Relaxed structures from a DFT study of these cases:
- bulk polar (Pca21) HfO2; stress-free
- bulk NiAs-type WN; stress-free
- a shorted capacitor of polar (Pca21) HfO2 (001) between N-ended WN(0001) electrodes; 8 cation planes thick, NiAs-type WN strained to fit the film, abrupt single-domain model

They can include metastable forms, forms that only their symmetry keeps from distorting, and reference structures, such as a clean host or a free molecule. Many lattices were held, and may come from another functional. Learned potentials proposed many of the starting structures, and made any amorphous part.

A periodic stack of film and electrode (48 Hf, 40 N, 96 O and 30 W atoms), relaxed in r2SCAN+rVV10 with its third lattice vector free:
214
Lattice="5.2214 0 0 0 15.0354 0 2.2392 4.5691 30.5118" pbc="T T T"
Hf 5.135 4.775 0.011
Hf 2.518 7.621 0.041
Hf 2.607 2.717 0.065
Hf 5.204 9.659 0.147
Hf 0.016 14.963 0.143
O 3.415 0.864 0.43
Hf 2.556 12.348 0.438
O 3.4 5.858 0.539
O 0.792 6.547 0.472
O 0.703 11.537 0.503
O 0.844 1.659 0.593
O 3.413 10.608 0.653
O 4.123 13.511 1.248
O 4.1 3.488 1.283
O 1.469 3.971 1.304
O 1.482 8.876 1.334
O 1.467 13.973 1.269
O 4.07 8.372 1.37
Hf 2.913 14.927 2.536
Hf 0.341 2.572 2.587
Hf 2.922 4.899 2.572
Hf 0.314 7.513 2.636
Hf 2.964 9.816 2.632
Hf 0.272 12.569 2.59
O 2.162 11.702 2.811
O 4.735 0.769 2.99
O 2.124 1.637 3.079
O 4.731 5.758 3.092
O 2.125 6.644 3.108
O 4.748 10.776 3.081
O 4.023 3.471 3.781
O 1.426 3.957 3.796
O 4.058 8.453 3.844
O 1.422 8.962 3.813
O 3.996 13.524 3.758
O 1.409 13.958 3.761
Hf 2.586 2.573 5.088
Hf 5.189 4.862 5.093
Hf 2.578 7.565 5.126
Hf 5.194 9.885 5.105
Hf 2.59 12.616 5.074
Hf 5.195 14.906 5.056
O 0.773 11.702 5.446
O 0.769 1.653 5.52
O 3.356 10.795 5.46
O 3.391 15.812 5.53
O 3.385 5.78 5.571
O 0.759 6.662 5.551
O 4.096 3.477 6.296
O 1.484 3.955 6.297
O 4.083 8.504 6.315
O 1.479 8.974 6.306
O 4.098 13.508 6.266
O 1.481 13.994 6.271
Hf 5.541 2.572 7.585
Hf 2.931 4.879 7.59
Hf 5.532 7.578 7.595
Hf 2.924 9.89 7.584
Hf 5.543 12.602 7.565
Hf 2.933 14.909 7.566
O 4.758 10.792 7.941
O 2.137 1.664 8.008
O 4.748 5.779 8.03
O 2.14 6.684 8.009
O 2.143 11.706 7.957
O 4.747 15.808 8.015
O 4.032 3.479 8.792
O 1.418 3.964 8.793
O 4.031 8.505 8.793
O 1.419 8.981 8.787
O 4.032 13.508 8.768
O 1.426 13.995 8.773
Hf 2.579 2.572 10.071
Hf 5.186 4.881 10.078
Hf 2.581 7.578 10.069
Hf 5.195 9.897 10.062
Hf 2.58 12.601 10.056
Hf 5.192 14.909 10.054
O 3.351 10.776 10.411
O 5.963 11.724 10.413
O 5.971 1.682 10.472
O 3.348 5.757 10.457
O 5.961 6.703 10.454
O 3.36 15.792 10.469
O 4.08 3.472 11.286
O 1.474 3.967 11.286
O 4.083 8.497 11.271
O 1.474 8.988 11.266
O 4.089 13.506 11.264
O 1.471 14.004 11.27
Hf 5.544 2.557 12.544
Hf 2.931 4.882 12.541
Hf 5.54 7.564 12.52
Hf 2.934 9.92 12.509
Hf 5.552 12.6 12.523
Hf 2.941 14.922 12.521
O 4.811 5.705 12.814
O 2.201 6.749 12.813
O 4.821 10.736 12.783
O 2.206 11.783 12.786
O 4.802 15.746 12.857
O 2.197 16.762 12.862
O 4.048 8.492 13.74
O 1.446 9.006 13.726
O 4.053 3.463 13.77
O 1.439 3.976 13.774
O 4.057 13.501 13.752
O 1.451 14.029 13.767
Hf 2.574 2.514 14.947
Hf 5.18 4.929 14.927
Hf 2.552 7.546 14.898
Hf 5.191 9.941 14.874
Hf 2.57 12.607 14.927
O 3.233 5.64 15.015
O 5.842 6.839 14.998
O 3.243 10.67 14.972
O 5.853 11.869 14.994
Hf 5.177 14.92 14.961
O 3.252 15.648 15.102
O 5.852 16.837 15.061
O 4.017 8.429 16.243
O 1.414 9.018 16.213
O 4.027 3.454 16.266
O 1.406 4.026 16.28
O 4.052 13.463 16.271
O 1.426 14.05 16.319
O 4.867 10.641 16.987
O 2.222 11.836 17.022
O 4.816 5.71 17.096
O 2.171 6.829 17.112
Hf 2.957 10.044 17.074
O 2.218 16.824 17.123
Hf 2.942 5.03 17.168
Hf 5.544 7.529 17.241
Hf 5.564 12.433 17.205
O 4.839 15.654 17.167
Hf 5.553 17.468 17.171
Hf 2.97 15.006 17.31
N 3.204 13.439 19.068
N 3.189 4.239 19.179
N 5.826 8.625 19.222
N 3.284 10.232 19.192
N 5.828 17.73 19.324
N 5.861 11.801 19.39
N 3.354 7.075 19.5
N 3.3 16.128 19.495
N 5.932 5.669 19.646
N 5.951 14.723 19.603
W 4.256 5.498 20.387
W 1.642 7.437 20.429
W 3.894 8.764 20.43
W 1.636 10.047 20.388
W 3.961 11.896 20.382
W 1.691 13.035 20.408
W 4.253 14.56 20.363
W 1.66 3.958 20.504
W 1.668 16.452 20.474
W 4.018 17.888 20.547
N 5.041 7.274 21.745
N 4.927 10.199 21.707
N 5.06 13.176 21.812
N 5.048 16.274 21.775
N 5.064 4.156 21.933
N 2.476 5.68 21.91
N 2.383 11.701 21.875
N 2.459 14.711 21.929
N 2.343 8.716 21.954
N 2.458 17.685 22.043
W 6.539 10.332 23.144
W 4.384 14.806 23.144
W 4.33 5.864 23.176
W 6.628 7.081 23.188
W 4.307 8.657 23.232
W 4.332 11.631 23.166
W 6.653 16.101 23.226
W 6.677 4.346 23.262
W 6.568 13.165 23.316
W 4.419 17.562 23.34
N 3.196 10.309 24.327
N 3.374 13.203 24.337
N 3.453 4.224 24.355
N 3.228 7.183 24.352
N 3.322 16.098 24.403
N 5.911 8.745 24.484
N 5.895 11.664 24.607
N 5.954 14.689 24.61
N 6.129 17.71 24.551
N 5.898 5.731 24.651
W 2.008 4.146 25.914
W 6.846 7.47 25.921
W 6.878 9.983 25.87
W 4.237 11.951 25.904
W 4.14 14.479 25.874
W 4.255 5.412 25.974
W 6.56 16.227 25.983
N 2.98 8.755 26.742
N 2.536 5.889 26.775
N 5.127 7.059 26.812
N 5.462 13.257 26.814
N 2.43 14.821 26.852
N 4.903 16.255 26.877
N 2.505 17.556 26.851
N 5.381 4.191 26.96
N 5.24 10.395 27.02
N 2.592 11.535 26.957
W 4.619 8.721 27.632
W 7.155 13.142 27.654
W 4.213 17.948 27.704
O 3.113 18.866 29.038
O 6.029 8.308 29.218
O 3.394 13.372 29.226
O 5.323 17.45 29.166
O 3.574 8.471 29.29
O 6.162 13.085 29.343
